Relaxed structures from a DFT study of a Si dangling bond (backed by three Si) near the interface of HfO2 on Si(001)

They can include metastable forms and reference structures, such as a clean host or a free molecule. Learned potentials proposed many of the starting structures, and made any amorphous part.

A reaction's end (H5Hf39O90Si104, charge +1), relaxed in r2SCAN:
238
Lattice="10.8885 0 0 0 10.8885 0 -0.3885 -0.5417 31.6355" pbc="T T T"
O 6.472 9.587 0.003
O 1.353 9.395 0.144
O 1.148 4.153 0.267
Si 0.165 10.509 0.383
Si 2.351 3.068 0.544
Si 7.6 8.422 0.489
Si 5.334 10.725 0.452
Si 10.845 5.218 0.635
Si 7.48 3.216 0.735
Si 2.394 8.254 0.695
Si 5.9 5.034 0.805
Si 1.205 1.334 1.706
Si 9.335 9.518 1.7
Si 6.522 1.385 1.823
Si 3.952 4.16 1.866
Si 3.912 9.528 1.913
Si 9.301 4.079 1.958
Si 1.121 6.782 1.95
Si 6.699 6.844 2.037
Si 8.001 0.025 3.104
Si 2.536 0.049 3.197
Si 10.713 2.639 3.167
Si 10.626 8.184 3.207
Si 5.213 2.725 3.253
Si 2.579 5.486 3.252
Si 5.248 8.174 3.297
Si 8.073 5.498 3.37
Si 1.197 4.053 4.53
Si 1.147 9.553 4.537
Si 6.667 9.567 4.547
Si 9.338 1.337 4.553
Si 3.873 1.373 4.615
Si 6.616 4.092 4.597
Si 3.882 6.828 4.651
Si 9.401 6.854 4.692
Si 5.286 0.014 5.922
Si 10.686 -0.005 5.934
Si 7.992 2.714 5.925
Si 10.772 5.434 5.945
Si 2.501 8.2 5.944
Si 2.525 2.735 5.958
Si 5.256 5.446 5.97
Si 7.985 8.212 5.963
Si 1.159 1.364 7.29
Si 6.633 1.363 7.311
Si 3.895 4.085 7.332
Si 9.367 4.083 7.271
Si 1.2 6.804 7.335
Si 6.628 6.83 7.297
Si 3.906 9.541 7.273
Si 9.347 9.54 7.336
Si 2.545 0.01 8.623
Si 8.011 5.46 8.617
Si 5.249 8.172 8.647
Si 7.983 0.005 8.693
Si 5.269 2.718 8.676
Si 10.708 2.732 8.652
Si 2.555 5.449 8.707
Si 10.703 8.16 8.681
Si 3.879 1.349 10.019
Si 9.361 1.382 10.023
Si 1.174 4.071 10.045
Si 6.658 4.115 9.984
Si 3.935 6.811 10.048
Si 9.346 6.783 10.035
Si 1.212 9.532 9.996
Si 6.595 9.518 10.032
Si -0.132 0.021 11.345
Si 5.218 -0.011 11.389
Si 2.536 2.703 11.405
Si 8.015 2.78 11.353
Si 5.305 5.428 11.386
Si 10.715 5.435 11.414
Si 7.937 8.114 11.371
Si 2.559 8.18 11.374
Si 6.577 1.454 12.629
Si 9.352 9.519 12.59
Si 3.935 4.059 12.73
Si 1.24 6.794 12.731
Si 1.19 1.348 12.804
Si 9.363 4.083 12.804
Si 6.62 6.753 12.819
Si 3.878 9.509 12.8
Si 7.985 0.072 13.808
Si 10.685 8.169 13.961
Si 5.266 2.717 14.138
Si 2.647 5.438 14.104
Si 2.538 -0.008 14.201
Si -0.129 2.749 14.179
Si 7.993 5.391 14.213
Si 5.213 8.106 14.152
Si 6.683 9.617 15.148
Si 9.236 1.341 15.307
Si 9.471 6.782 15.415
Si 1.118 9.436 15.433
Si 1.315 4.111 15.525
Si 3.962 1.322 15.573
Si 6.595 4.037 15.611
Si 3.921 6.744 15.654
Si 8.11 8.356 16.423
Si 10.321 -0.275 16.551
Si 5.558 0.002 16.75
Si 0.339 5.883 16.723
Si 1.979 7.639 16.669
Si 7.68 2.308 16.797
Si 2.915 2.981 16.901
Si 5.15 5.216 17.108
O 9.172 9.5 17.196
O 6.633 1.124 17.345
O 6.968 7.659 17.309
O 4.04 4.029 17.603
O 10.581 0.435 18.019
H 8.377 2.856 17.988
O 5.009 9.901 17.961
H 2.146 8.076 18.073
O -0.01 5.42 18.233
O 2.368 2.349 18.315
O 5.754 5.763 18.535
Hf 5.984 8.001 19.022
Hf 9.221 10.226 19.299
Hf 0.987 1.388 19.446
O 7.726 8.965 19.392
O 1.673 10.293 19.524
O 3.915 7.895 19.556
Hf 3.676 9.993 19.681
O 10.566 2.828 19.784
O 8.571 6.137 19.827
O 8.076 0.893 19.883
O 4.3 1.066 19.93
O 5.959 3.008 20.016
Hf 10.111 4.847 19.959
Hf 3.912 3.176 20.127
O 10.125 8.735 20.279
Hf 6.831 4.96 20.42
O 2.467 4.558 20.453
O 8.495 3.766 20.646
O 5.498 9.741 20.607
Hf 6.228 0.94 20.741
O 10.482 0.368 20.779
O 6.524 7.137 20.753
O 4.806 5.069 21.009
O 2.059 1.952 21.068
Hf 3.317 6.62 21.095
Hf 8.404 7.836 21.16
Hf 9.212 2.004 21.371
O 0.352 5.247 21.538
O 1.507 7.633 21.548
Hf 0.852 9.568 21.456
O 2.943 10.051 21.618
O 7.67 9.834 21.868
O 7.312 1.938 22.175
O 4 2.909 22.186
Hf 1.684 3.792 22.269
O 4.42 7.65 22.306
O 9.144 6.311 22.398
O 6.89 4.919 22.48
O 5.249 0.481 22.618
O -0.212 2.808 22.565
Hf 3.209 0.857 22.698
Hf 5.728 9.078 22.696
O 10.184 8.699 22.829
O 3.006 5.476 22.882
Hf 0.163 6.737 22.973
Hf 4.981 4.554 23.141
O 1.058 -0.27 23.261
O 7.424 7.919 23.252
O 9.216 0.754 23.411
O 2.069 2.227 23.693
Hf 8.636 9.727 23.709
Hf 7.847 5.976 24.003
Hf 6.788 1.438 24.069
Hf 0.22 1.466 24.078
O 0.873 5.027 24.061
O 5.826 3.162 24.347
O 1.629 7.733 24.321
O 6.688 10.309 24.363
O 3.314 -0.279 24.467
O 5.751 5.926 24.529
O 4.982 8.537 24.737
O 9.938 6.614 24.829
O 3.613 4.268 24.934
Hf 2.602 6.027 24.929
O 8.535 4.362 25.228
Hf 1.666 9.576 25.241
O 5.189 1.224 25.563
O 0.294 2.843 25.556
O 8.844 9.57 25.714
O 0.746 0.387 25.788
O 7.978 1.461 25.77
Hf 10.529 4.776 25.762
O 7.672 6.995 25.848
Hf 4.785 10.202 25.875
Hf 4.358 2.941 26.101
Hf 5.7 7.215 26.079
O 1.432 5.654 26.549
O 3.693 6.773 26.502
Hf 9.433 7.738 26.561
O 0.354 8.701 26.712
O 3.065 9.471 26.781
Hf 7.829 3.204 26.859
O 5.848 3.97 26.922
O 6.233 9.149 27.057
Hf 8.021 -0.199 27.338
O 2.675 2.669 27.338
Hf 0.497 1.777 27.358
O 9.786 3.32 27.374
O 9.923 5.946 27.508
O 9.846 0.454 27.846
O 4.518 0.327 27.963
O 7.139 1.627 28.064
Hf 2.389 6.635 28.14
O 6.139 6.653 28.101
O 8.93 8.839 28.231
O 1.457 0.19 28.54
O 7.814 4.288 28.702
Hf -0.046 9.678 28.687
Hf 5.857 4.768 28.814
O 3.734 5.253 28.766
Hf 3.142 9.927 28.806
O 0.604 2.945 29.05
Hf 10.169 4.592 29.01
O 1.661 8.428 28.985
Hf 2.586 3.554 29.165
O 1.255 5.323 29.187
O 4.368 8.375 29.208
Hf 6.33 8.41 29.163
O 6.962 10.342 29.223
Hf 5.675 1.105 29.325
O 4.861 2.961 29.272
O 10.214 10.25 30.498
O 4.401 -0.099 30.636
O 7.3 7.215 30.622
O 2.688 2.339 30.749
H 7.366 2.378 30.904
O 9.759 5.115 30.878
O 5.702 5.21 30.883
H 6.364 5.991 30.913
H 2.675 7.033 31.184

A reaction's end (H5Hf39O90Si104, charge +1), relaxed in r2SCAN:
238
Lattice="10.8885 0 0 0 10.8885 0 -0.3885 -0.5417 31.6355" pbc="T T T"
O 6.591 9.663 0.028
O 1.416 9.409 0.133
O 1.2 4.162 0.299
Si 7.701 8.439 0.394
Si 0.208 10.495 0.388
Si 2.414 3.078 0.544
Si 5.465 10.789 0.49
Si 0.02 5.243 0.633
Si 2.473 8.275 0.664
Si 5.845 5.036 0.76
Si 7.471 3.316 1.236
Si 1.268 1.333 1.69
Si 9.405 9.488 1.715
Si 3.999 4.126 1.915
Si 1.21 6.795 1.944
Si 6.738 6.861 1.9
Si 3.997 9.553 1.882
Si 6.659 1.315 1.958
Si 9.435 4.112 2.074
Si 2.608 0.049 3.18
Si 8.139 -0.025 3.188
Si 10.825 2.62 3.215
Si 5.334 8.175 3.247
Si 10.71 8.18 3.214
Si 5.301 2.755 3.303
Si 2.637 5.48 3.267
Si 8.076 5.561 3.351
Si 1.223 9.558 4.541
Si 3.953 1.338 4.627
Si 9.434 1.337 4.599
Si 1.276 4.054 4.564
Si 6.684 4.133 4.635
Si 3.964 6.84 4.63
Si 6.732 9.534 4.565
Si 9.465 6.859 4.691
Si 5.356 -0.013 5.938
Si 8.058 2.721 5.936
Si 2.573 8.195 5.937
Si 10.772 -0.012 5.963
Si 2.615 2.729 5.97
Si -0.071 5.423 5.952
Si 5.308 5.467 5.993
Si 8.05 8.198 5.985
Si 1.238 1.361 7.306
Si 6.69 1.362 7.314
Si 3.959 4.088 7.348
Si 9.422 4.082 7.291
Si 1.255 6.804 7.327
Si 6.687 6.83 7.323
Si 3.963 9.53 7.288
Si 9.41 9.538 7.349
Si 2.605 0 8.64
Si 8.059 5.45 8.637
Si 8.035 0.002 8.699
Si 5.325 2.712 8.686
Si 10.767 2.725 8.66
Si 2.598 5.445 8.71
Si 5.302 8.168 8.665
Si 10.758 8.151 8.686
Si 3.929 1.346 10.029
Si 9.41 1.379 10.028
Si 6.704 4.106 9.999
Si 9.394 6.779 10.044
Si 1.257 9.526 10.005
Si 6.641 9.52 10.042
Si 1.219 4.069 10.055
Si 3.977 6.804 10.054
Si -0.094 0.012 11.351
Si 5.259 -0.016 11.4
Si 2.576 2.696 11.411
Si 8.057 2.768 11.362
Si -0.136 5.427 11.423
Si 5.34 5.417 11.392
Si 7.977 8.107 11.377
Si 2.597 8.17 11.381
Si 6.611 1.448 12.639
Si 9.385 9.515 12.595
Si 3.968 4.053 12.739
Si 1.271 6.788 12.738
Si 1.222 1.342 12.807
Si 9.394 4.077 12.811
Si 6.652 6.745 12.822
Si 3.91 9.503 12.804
Si 8.008 0.057 13.815
Si 10.711 8.162 13.964
Si 5.294 2.709 14.145
Si 2.669 5.427 14.107
Si 2.563 -0.018 14.204
Si -0.105 2.737 14.182
Si 8.015 5.378 14.219
Si 5.238 8.094 14.152
Si 6.697 9.606 15.154
Si 9.252 1.334 15.308
Si 9.486 6.778 15.413
Si 1.138 9.431 15.436
Si 1.329 4.104 15.525
Si 3.979 1.316 15.574
Si 6.613 4.03 15.622
Si 3.938 6.737 15.652
Si 8.115 8.341 16.43
Si 10.331 10.604 16.55
Si 0.35 5.878 16.719
Si 1.995 7.631 16.666
Si 5.561 -0.012 16.752
Si 7.692 2.294 16.802
Si 2.918 2.969 16.901
Si 5.149 5.206 17.108
O 9.183 9.486 17.193
O 6.647 1.105 17.338
O 6.976 7.647 17.32
O 4.036 4.024 17.586
O 10.575 0.436 18.012
H 8.393 2.835 17.993
O 4.997 9.886 17.955
H 2.161 8.067 18.069
O -0.017 5.423 18.225
O 2.358 2.329 18.301
O 5.738 5.759 18.537
Hf 5.959 7.993 19.022
Hf 9.211 10.224 19.285
Hf 0.973 1.39 19.445
O 7.697 8.98 19.397
O 1.643 10.282 19.519
O 3.885 7.868 19.559
Hf 3.645 9.977 19.678
O 10.552 2.832 19.771
O 8.549 6.148 19.826
O 8.06 0.884 19.866
O 4.296 1.041 19.923
Hf 10.084 4.851 19.946
O 5.943 3.002 20
Hf 3.912 3.152 20.168
O 10.095 8.73 20.273
Hf 6.797 4.949 20.419
O 2.446 4.536 20.467
O 8.47 3.767 20.626
O 5.455 9.706 20.602
Hf 6.217 0.877 20.746
O 6.493 7.132 20.749
O 10.462 0.368 20.768
O 4.781 5.045 21.028
O 2.057 1.949 21.06
Hf 3.296 6.59 21.105
Hf 8.368 7.837 21.151
Hf 9.174 2.003 21.352
Hf 0.826 9.558 21.446
O 0.313 5.26 21.524
O 1.482 7.625 21.561
O 2.914 10.056 21.614
O 7.579 9.888 21.878
O 7.271 1.937 22.149
O 4.029 2.856 22.216
Hf 1.626 3.786 22.259
O 4.374 7.644 22.302
O 9.096 6.324 22.397
O -0.26 2.808 22.541
O 6.862 4.93 22.471
O 5.221 0.45 22.624
Hf 3.181 0.86 22.706
Hf 5.664 9.074 22.712
O 10.126 8.71 22.815
O 3.001 5.408 22.911
Hf 0.118 6.742 22.977
Hf 4.987 4.501 23.196
O 7.383 7.952 23.244
O 1.012 -0.299 23.257
O 9.173 0.758 23.377
O 2.004 2.226 23.659
Hf 8.582 9.74 23.693
O 0.821 5.017 24.036
Hf 7.784 5.996 23.992
Hf 0.17 1.454 24.058
Hf 6.748 1.478 24.051
O 1.593 7.691 24.327
O 5.997 3.248 24.392
O 6.616 10.343 24.44
O 3.256 -0.281 24.456
O 5.671 5.975 24.491
O 4.928 8.546 24.721
O 9.886 6.638 24.82
Hf 2.581 5.952 24.918
O 3.622 4.194 25.058
O 8.501 4.402 25.173
Hf 1.601 9.555 25.197
O 5.072 1.331 25.533
O 0.196 2.832 25.513
O 7.962 1.497 25.731
Hf 10.46 4.772 25.734
O 8.813 9.586 25.684
O 0.682 0.376 25.775
Hf 4.776 10.253 25.813
O 7.593 6.993 25.853
Hf 5.616 7.225 26.087
Hf 4.319 2.96 26.39
O 1.361 5.588 26.512
O 3.612 6.758 26.494
Hf 9.357 7.74 26.547
O 0.292 8.693 26.705
O 3.032 9.393 26.701
Hf 7.724 3.284 26.79
O 5.862 4.196 26.873
O 6.18 9.181 27.024
Hf 7.955 -0.126 27.251
Hf 0.421 1.801 27.327
O 2.438 2.67 27.319
O 9.704 3.345 27.327
O 9.855 5.958 27.492
O 4.402 0.313 27.871
O 9.766 0.461 27.853
O 7.022 1.713 27.956
Hf 2.224 6.581 28.081
O 6.02 6.743 28.14
O 8.836 8.861 28.203
O 1.383 0.172 28.514
Hf 3.036 9.846 28.64
O 4.652 2.944 28.724
O 7.767 4.32 28.706
Hf -0.142 9.687 28.66
O 3.6 5.284 28.754
Hf 5.788 4.874 28.851
O 1.599 8.385 28.941
Hf 10 4.574 28.996
O 6.919 -0.416 29.129
O 0.459 2.925 29.077
Hf 2.434 3.579 29.142
Hf 5.541 1.138 29.197
O 1.113 5.307 29.17
Hf 6.393 8.503 29.153
O 4.439 8.644 29.383
H 8.947 1.597 30.365
H 8.59 2.247 30.472
O 7.506 7.408 30.503
O 10.204 10.22 30.515
O 2.736 2.414 30.73
O 4.626 0.207 30.808
O 5.477 4.737 30.808
O 9.736 5.075 30.919
H 2.732 7.045 31.149

A reaction's end (H5Hf39O90Si104, charge +1), relaxed in r2SCAN:
238
Lattice="10.8885 0 0 0 10.8885 0 -0.3885 -0.5417 31.6355" pbc="T T T"
O 1.278 9.369 0.084
O 1.182 4.154 0.244
Si 7.623 8.352 0.394
Si 0.092 10.477 0.375
Si 5.355 10.694 0.427
Si 2.38 3.063 0.535
Si 10.855 5.188 0.64
Si 2.342 8.242 0.644
Si 7.42 3.177 0.725
Si 5.801 4.975 0.724
Si 1.196 1.305 1.653
Si 9.299 9.461 1.702
Si 6.522 1.328 1.834
Si 9.288 4.022 1.909
Si 3.949 4.098 1.918
Si 1.121 6.757 1.946
Si 6.674 6.781 1.907
Si 3.892 9.497 1.852
Si 7.994 -0.025 3.111
Si 10.704 2.598 3.133
Si 2.523 0.014 3.154
Si 5.251 8.125 3.215
Si 10.614 8.144 3.2
Si 5.201 2.654 3.272
Si 2.567 5.448 3.255
Si 8.039 5.46 3.293
Si 9.341 1.298 4.537
Si 1.174 4.015 4.515
Si 1.143 9.519 4.513
Si 6.641 9.511 4.519
Si 3.853 1.31 4.612
Si 6.614 4.053 4.568
Si 3.894 6.8 4.615
Si 9.368 6.796 4.651
Si 5.271 -0.045 5.911
Si 10.688 -0.042 5.919
Si 2.51 2.694 5.94
Si 7.992 2.681 5.903
Si 5.256 5.411 5.944
Si 10.746 5.393 5.924
Si 2.505 8.165 5.915
Si 7.97 8.164 5.936
Si 1.153 1.327 7.282
Si 6.627 1.323 7.283
Si 3.89 4.049 7.305
Si 9.357 4.044 7.263
Si 1.192 6.768 7.302
Si 6.622 6.789 7.284
Si 3.898 9.496 7.269
Si 9.339 9.498 7.308
Si 2.541 -0.026 8.615
Si 10.703 2.696 8.643
Si 8.005 5.423 8.609
Si 5.245 8.13 8.639
Si 7.98 -0.031 8.669
Si 5.266 2.682 8.653
Si 2.549 5.415 8.681
Si 10.701 8.124 8.657
Si 3.879 1.317 10.005
Si 9.355 1.345 10.01
Si 1.173 4.039 10.031
Si 6.652 4.076 9.972
Si 9.347 6.75 10.019
Si 3.929 6.771 10.035
Si 1.205 9.496 9.984
Si 6.594 9.485 10.016
Si -0.135 -0.012 11.335
Si 8.013 2.745 11.344
Si 5.222 -0.041 11.377
Si 2.538 2.673 11.392
Si 5.301 5.392 11.376
Si 10.717 5.405 11.402
Si 2.558 8.147 11.364
Si 7.94 8.084 11.357
Si 6.579 1.421 12.626
Si 9.351 9.489 12.583
Si 3.935 4.026 12.726
Si 1.241 6.763 12.725
Si 1.193 1.319 12.793
Si 9.364 4.054 12.793
Si 6.622 6.722 12.806
Si 3.881 9.48 12.789
Si 7.987 0.04 13.809
Si 10.69 8.144 13.954
Si 5.271 2.689 14.136
Si 2.649 5.406 14.099
Si 5.22 8.078 14.143
Si 2.545 -0.033 14.193
Si -0.123 2.722 14.17
Si 7.997 5.365 14.205
Si 6.685 9.586 15.154
Si 9.242 1.316 15.302
Si 9.476 6.759 15.408
Si 1.125 9.412 15.425
Si 1.319 4.082 15.526
Si 3.968 1.294 15.574
Si 6.6 4.015 15.609
Si 3.927 6.717 15.645
Si 8.126 8.339 16.429
Si 10.338 10.6 16.551
Si 0.346 5.863 16.714
Si 1.988 7.617 16.663
Si 5.564 -0.022 16.757
Si 7.688 2.286 16.792
Si 2.927 2.957 16.905
Si 5.154 5.197 17.109
O 9.187 9.487 17.203
O 6.647 1.098 17.343
O 7.003 7.647 17.343
O 4.046 4.011 17.597
O 10.606 0.426 18.019
H 8.388 2.834 17.981
O 5.021 9.885 17.984
H 2.164 8.051 18.068
O -0.008 5.413 18.229
O 2.388 2.32 18.321
O 5.749 5.752 18.54
Hf 5.98 7.993 19.026
Hf 9.238 10.231 19.294
O 7.713 8.995 19.425
Hf 1.003 1.389 19.459
O 3.915 7.883 19.588
O 1.684 10.289 19.55
Hf 3.687 9.992 19.706
O 10.588 2.834 19.799
O 8.1 0.9 19.891
O 8.592 6.155 19.85
O 4.345 1.05 19.968
O 5.98 3.015 20.031
Hf 10.127 4.852 19.961
Hf 3.95 3.159 20.178
O 10.121 8.743 20.286
Hf 6.831 4.951 20.436
O 2.493 4.553 20.487
O 8.512 3.78 20.659
O 6.522 7.121 20.741
O 5.48 9.715 20.652
O 10.497 0.372 20.786
Hf 6.27 0.872 20.787
O 2.093 1.96 21.079
O 4.821 5.06 21.057
Hf 3.347 6.614 21.135
Hf 8.394 7.83 21.142
Hf 9.223 2.013 21.381
O 0.357 5.272 21.541
Hf 0.867 9.578 21.472
O 1.528 7.642 21.577
O 2.956 10.067 21.646
O 7.587 9.956 21.905
O 7.315 1.957 22.188
O 4.06 2.88 22.237
Hf 1.675 3.801 22.276
O 9.143 6.341 22.417
O 4.427 7.662 22.357
O 6.901 4.949 22.504
O -0.206 2.824 22.57
O 5.268 0.472 22.683
Hf 3.218 0.87 22.736
O 10.178 8.727 22.819
Hf 5.697 9.113 22.761
O 3.037 5.44 22.931
Hf 0.166 6.76 22.985
Hf 5.014 4.524 23.205
O 7.419 7.974 23.222
O 1.079 -0.267 23.287
O 9.246 0.776 23.379
O 2.06 2.248 23.691
Hf 8.637 9.767 23.671
Hf 7.848 6.024 24.012
Hf 0.229 1.474 24.09
Hf 6.78 1.496 24.079
O 0.865 5.039 24.061
O 1.634 7.738 24.346
O 5.974 3.249 24.429
O 3.341 -0.272 24.495
O 5.736 5.981 24.536
O 6.719 10.377 24.51
O 9.94 6.643 24.832
O 5.027 8.604 24.812
Hf 2.602 6.003 24.94
O 3.655 4.251 25.062
O 8.524 4.435 25.246
Hf 1.69 9.59 25.266
O 5.122 1.346 25.61
O 0.266 2.856 25.553
O 8.045 1.527 25.742
O 8.969 9.624 25.656
O 0.766 0.406 25.812
Hf 10.515 4.79 25.766
O 7.66 7.112 25.825
Hf 4.808 10.295 25.932
Hf 5.681 7.223 26.087
Hf 4.375 3.023 26.367
O 1.405 5.658 26.547
O 3.657 6.842 26.482
Hf 9.452 7.758 26.56
O 0.386 8.7 26.757
O 3.083 9.523 26.814
Hf 7.79 3.276 26.856
O 5.921 4.179 26.927
Hf 8.062 -0.153 27.152
O 6.322 9.316 27.164
Hf 0.489 1.821 27.369
O 2.547 2.694 27.369
O 9.765 3.366 27.363
O 9.887 5.982 27.509
O 9.836 0.482 27.85
O 4.556 0.313 28
O 7.064 1.614 27.981
Hf 2.335 6.671 28.115
O 6.151 6.74 28.113
O 8.916 8.901 28.179
O 1.44 0.216 28.591
O 3.683 5.287 28.664
Hf -0.051 9.707 28.692
O 7.811 4.288 28.752
Hf 3.143 9.942 28.846
O 4.763 2.97 28.874
Hf 5.861 4.9 28.911
Hf 10.097 4.621 29.023
O 1.668 8.466 29.012
O 0.536 2.978 29.09
Hf 2.5 3.631 29.178
O 1.201 5.373 29.183
O 4.405 8.431 29.229
Hf 6.371 8.443 29.183
Hf 5.63 1.252 29.312
O 7.173 -0.425 29.435
H 7.976 -0.387 29.989
O 7.495 7.346 30.491
O 10.059 10.225 30.499
O 4.455 -0.049 30.626
O 2.765 2.41 30.738
O 5.352 4.921 30.813
H 7.232 2.29 30.869
O 9.756 5.12 30.902
H 2.611 7.016 31.131
O 6.075 8.991 31.57

A reaction's end (H5Hf39O90Si104, charge +1), relaxed in r2SCAN:
238
Lattice="10.8885 0 0 0 10.8885 0 -0.3885 -0.5417 31.6355" pbc="T T T"
O 6.593 9.662 0.03
O 1.417 9.407 0.135
O 1.202 4.159 0.3
Si 7.703 8.438 0.396
Si 0.209 10.494 0.39
Si 2.416 3.076 0.546
Si 5.467 10.789 0.492
Si 0.023 5.242 0.634
Si 2.475 8.274 0.667
Si 5.847 5.034 0.762
Si 7.474 3.315 1.239
Si 1.269 1.331 1.692
Si 9.407 9.486 1.717
Si 4.001 4.124 1.917
Si 1.213 6.794 1.946
Si 6.739 6.859 1.901
Si 4 9.552 1.885
Si 6.661 1.314 1.961
Si 9.438 4.111 2.075
Si 2.609 0.047 3.182
Si 8.14 -0.027 3.19
Si 10.826 2.617 3.216
Si 5.335 8.174 3.249
Si 10.711 8.178 3.216
Si 5.301 2.751 3.306
Si 2.639 5.478 3.269
Si 8.076 5.558 3.352
Si 1.224 9.555 4.543
Si 3.953 1.335 4.63
Si 9.435 1.334 4.601
Si 1.278 4.051 4.566
Si 6.685 4.13 4.636
Si 3.965 6.838 4.632
Si 6.733 9.532 4.567
Si 9.466 6.856 4.693
Si 5.357 -0.016 5.94
Si 8.059 2.718 5.938
Si 2.574 8.193 5.939
Si 10.773 -0.015 5.965
Si 2.616 2.727 5.972
Si -0.07 5.42 5.954
Si 5.309 5.465 5.995
Si 8.052 8.195 5.987
Si 1.239 1.358 7.308
Si 6.692 1.36 7.315
Si 9.423 4.079 7.293
Si 1.256 6.802 7.329
Si 6.688 6.827 7.324
Si 3.964 9.527 7.29
Si 3.96 4.086 7.35
Si 9.411 9.535 7.351
Si 2.606 -0.003 8.642
Si 8.061 5.447 8.639
Si 8.037 0 8.7
Si 5.326 2.71 8.688
Si 10.768 2.723 8.662
Si 2.599 5.443 8.712
Si 10.759 8.149 8.688
Si 5.303 8.165 8.667
Si 3.93 1.344 10.031
Si 9.411 1.376 10.03
Si 6.706 4.103 10.001
Si 9.395 6.777 10.045
Si 1.258 9.524 10.007
Si 6.643 9.517 10.044
Si 1.22 4.067 10.057
Si 3.978 6.801 10.056
Si -0.093 0.009 11.352
Si 5.261 -0.018 11.401
Si 2.577 2.693 11.413
Si 8.059 2.766 11.364
Si -0.135 5.425 11.425
Si 5.341 5.414 11.394
Si 7.978 8.104 11.378
Si 2.598 8.168 11.383
Si 6.612 1.445 12.64
Si 9.386 9.512 12.597
Si 3.969 4.05 12.741
Si 1.272 6.786 12.74
Si 1.224 1.34 12.809
Si 9.395 4.074 12.813
Si 6.653 6.743 12.824
Si 3.911 9.5 12.806
Si 8.01 0.055 13.817
Si 10.712 8.159 13.966
Si 5.295 2.706 14.147
Si 2.67 5.424 14.109
Si 2.565 -0.02 14.205
Si -0.104 2.735 14.184
Si 8.017 5.376 14.221
Si 5.239 8.091 14.154
Si 6.699 9.604 15.156
Si 9.254 1.331 15.31
Si 9.487 6.775 15.415
Si 1.139 9.428 15.438
Si 1.33 4.101 15.527
Si 3.98 1.314 15.576
Si 6.614 4.027 15.624
Si 3.939 6.734 15.654
Si 8.117 8.339 16.432
Si 10.333 10.601 16.552
Si 0.352 5.875 16.721
Si 1.996 7.628 16.668
Si 5.563 -0.015 16.754
Si 7.694 2.291 16.804
Si 2.92 2.966 16.902
Si 5.151 5.203 17.11
O 9.185 9.483 17.195
O 6.648 1.103 17.34
O 6.978 7.645 17.322
O 4.037 4.021 17.588
O 10.576 0.433 18.014
H 8.394 2.832 17.995
O 4.999 9.884 17.957
H 2.162 8.065 18.071
O -0.015 5.42 18.227
O 2.359 2.327 18.303
O 5.739 5.757 18.538
Hf 5.96 7.991 19.024
Hf 9.213 10.222 19.288
Hf 0.974 1.387 19.447
O 7.698 8.978 19.399
O 1.645 10.279 19.52
O 3.887 7.866 19.561
Hf 3.647 9.975 19.681
O 10.554 2.829 19.773
O 8.551 6.146 19.828
O 8.062 0.881 19.867
O 4.298 1.038 19.925
Hf 10.086 4.849 19.948
O 5.944 2.999 20.002
Hf 3.914 3.15 20.17
O 10.097 8.727 20.275
Hf 6.799 4.946 20.421
O 2.449 4.534 20.469
O 8.472 3.765 20.628
O 5.457 9.703 20.604
Hf 6.219 0.875 20.747
O 10.463 0.365 20.77
O 6.495 7.13 20.75
O 4.783 5.042 21.03
O 2.059 1.947 21.062
Hf 3.298 6.588 21.107
Hf 8.37 7.835 21.153
Hf 9.176 2.001 21.354
Hf 0.827 9.556 21.448
O 0.315 5.258 21.526
O 1.484 7.623 21.563
O 2.916 10.054 21.616
O 7.581 9.886 21.88
O 7.273 1.935 22.15
O 4.031 2.854 22.218
Hf 1.628 3.784 22.261
O 4.376 7.642 22.304
O 9.099 6.322 22.399
O -0.258 2.806 22.543
O 6.864 4.928 22.473
O 5.223 0.448 22.626
Hf 3.183 0.858 22.709
Hf 5.666 9.072 22.715
O 10.129 8.707 22.818
O 3.004 5.405 22.913
Hf 0.12 6.739 22.979
Hf 4.989 4.499 23.198
O 7.385 7.949 23.246
O 1.014 -0.301 23.259
O 9.175 0.756 23.379
O 2.006 2.224 23.661
Hf 8.584 9.737 23.695
O 0.823 5.014 24.038
Hf 7.786 5.994 23.994
Hf 0.172 1.452 24.06
Hf 6.751 1.475 24.053
O 1.595 7.689 24.329
O 6 3.245 24.393
O 6.618 10.341 24.442
O 3.259 -0.283 24.458
O 5.673 5.973 24.493
O 4.93 8.544 24.723
O 9.888 6.636 24.822
Hf 2.583 5.949 24.92
O 3.624 4.192 25.061
O 8.504 4.399 25.175
Hf 1.603 9.553 25.199
O 5.075 1.329 25.535
O 0.198 2.83 25.515
O 7.964 1.495 25.733
Hf 10.463 4.77 25.736
O 8.815 9.583 25.686
O 0.684 0.374 25.777
Hf 4.778 10.251 25.815
O 7.595 6.991 25.855
Hf 5.618 7.223 26.089
Hf 4.321 2.958 26.392
O 1.364 5.586 26.514
O 3.614 6.756 26.496
Hf 9.359 7.738 26.549
O 0.294 8.691 26.707
O 3.034 9.391 26.703
Hf 7.726 3.282 26.791
O 5.864 4.193 26.875
O 6.182 9.179 27.026
Hf 7.957 -0.128 27.253
Hf 0.423 1.799 27.329
O 2.44 2.668 27.321
O 9.706 3.343 27.329
O 9.857 5.956 27.494
O 4.404 0.311 27.873
O 9.768 0.459 27.855
O 7.024 1.71 27.958
Hf 2.226 6.579 28.083
O 6.022 6.74 28.142
O 8.838 8.859 28.205
O 1.384 0.17 28.516
Hf 3.038 9.844 28.642
O 4.654 2.942 28.726
O 7.769 4.318 28.709
Hf -0.14 9.685 28.662
O 3.603 5.282 28.756
Hf 5.79 4.872 28.853
O 1.601 8.383 28.944
Hf 10.002 4.573 28.998
O 6.921 -0.418 29.131
O 0.462 2.923 29.079
Hf 2.436 3.577 29.144
Hf 5.543 1.136 29.199
O 1.115 5.305 29.172
Hf 6.394 8.501 29.155
O 4.44 8.641 29.384
H 8.937 1.584 30.373
H 8.585 2.238 30.471
O 7.508 7.406 30.506
O 10.205 10.218 30.518
O 2.738 2.412 30.732
O 4.628 0.205 30.81
O 5.478 4.734 30.81
O 9.738 5.073 30.92
H 2.734 7.043 31.151
